Relaxed structures: RbCa2AsSe

In RbCa2AsSe, one Se atom in 5 was replaced by P, Cl or Br. All runs used one cell of 25 atoms, in which the atoms and the lattice relaxed.

P substituting for Se in RbCa2AsSe (I-4m2), 1 in 5, spin-polarized, relaxed in r2SCAN:
{"group": "I-4", "cell": {"a": 11.122, "c": 16.425}, "sites": [["As", "2b", 0, 0, 0.5], ["As", "8g", 0.1009, 0.7007, 0.0005], ["Ca", "4f", 0, 0.5, 0.5816], ["Ca", "8g", 0.0995, 0.1995, 0.0824], ["Ca", "8g", 0.102, 0.1984, 0.4174], ["P", "2d", 0, 0.5, 0.75], ["Rb", "2c", 0, 0.5, 0.25], ["Rb", "8g", 0.1004, 0.2006, 0.7499], ["Se", "8g", 0.0991, 0.1996, 0.2499]]}

P substituting for Se in RbCa2AsSe (I-4m2), 1 in 5, spin-polarized, relaxed in PBE:
{"group": "I-4", "cell": {"a": 11.187, "c": 16.441}, "sites": [["As", "2b", 0, 0, 0.5], ["As", "8g", 0.1013, 0.7007, 0.9999], ["Ca", "4f", 0, 0.5, 0.5824], ["Ca", "8g", 0.0991, 0.2001, 0.0822], ["Ca", "8g", 0.1015, 0.1985, 0.4176], ["P", "2d", 0, 0.5, 0.75], ["Rb", "2c", 0, 0.5, 0.25], ["Rb", "8g", 0.0999, 0.2021, 0.7501], ["Se", "8g", 0.0981, 0.1999, 0.2499]]}

Cl substituting for Se in RbCa2AsSe (I-4m2), 1 in 5, relaxed in r2SCAN:
{"group": "I-4", "cell": {"a": 11.235, "c": 16.075}, "sites": [["As", "2d", 0, 0.5, 0.75], ["As", "8g", 0.0961, 0.1996, 0.2449], ["Ca", "4e", 0, 0, 0.1695], ["Ca", "8g", 0.1003, 0.7017, 0.3304], ["Ca", "8g", 0.1023, 0.7027, 0.6737], ["Cl", "2a", 0, 0, 0], ["Rb", "2b", 0, 0, 0.5], ["Rb", "8g", 0.1012, 0.6872, 0.9958], ["Se", "8g", 0.1079, 0.701, 0.502]]}

Cl substituting for Se in RbCa2AsSe (I-4m2), 1 in 5, relaxed in PBE:
{"group": "I-4", "cell": {"a": 11.301, "c": 16.119}, "sites": [["As", "2d", 0, 0.5, 0.75], ["As", "8g", 0.0957, 0.1991, 0.2461], ["Ca", "4e", 0, 0, 0.1699], ["Ca", "8g", 0.1013, 0.7006, 0.3301], ["Ca", "8g", 0.1018, 0.7024, 0.6735], ["Cl", "2a", 0, 0, 0], ["Rb", "2b", 0, 0, 0.5], ["Rb", "8g", 0.1021, 0.6856, 0.9965], ["Se", "8g", 0.1087, 0.7003, 0.5017]]}

Br substituting for Se in RbCa2AsSe (I-4m2), 1 in 5, relaxed in r2SCAN:
{"group": "I-4", "cell": {"a": 11.254, "c": 16.192}, "sites": [["As", "2b", 0, 0, 0.5], ["As", "8g", 0.0967, 0.7004, 0.0017], ["Br", "2d", 0, 0.5, 0.75], ["Ca", "4f", 0, 0.5, 0.5718], ["Ca", "8g", 0.1037, 0.1991, 0.4212], ["Ca", "8g", 0.1042, 0.2, 0.0802], ["Rb", "2c", 0, 0.5, 0.25], ["Rb", "8g", 0.1035, 0.1852, 0.7504], ["Se", "8g", 0.1097, 0.1985, 0.2506]]}

Br substituting for Se in RbCa2AsSe (I-4m2), 1 in 5, relaxed in PBE:
{"group": "I-4", "cell": {"a": 11.314, "c": 16.247}, "sites": [["As", "2b", 0, 0, 0.5], ["As", "8g", 0.0965, 0.7002, 0.0024], ["Br", "2d", 0, 0.5, 0.75], ["Ca", "4f", 0, 0.5, 0.5713], ["Ca", "8g", 0.1035, 0.199, 0.4211], ["Ca", "8g", 0.1047, 0.1994, 0.0802], ["Rb", "2c", 0, 0.5, 0.25], ["Rb", "8g", 0.1042, 0.184, 0.7503], ["Se", "8g", 0.1102, 0.1982, 0.2505]]}
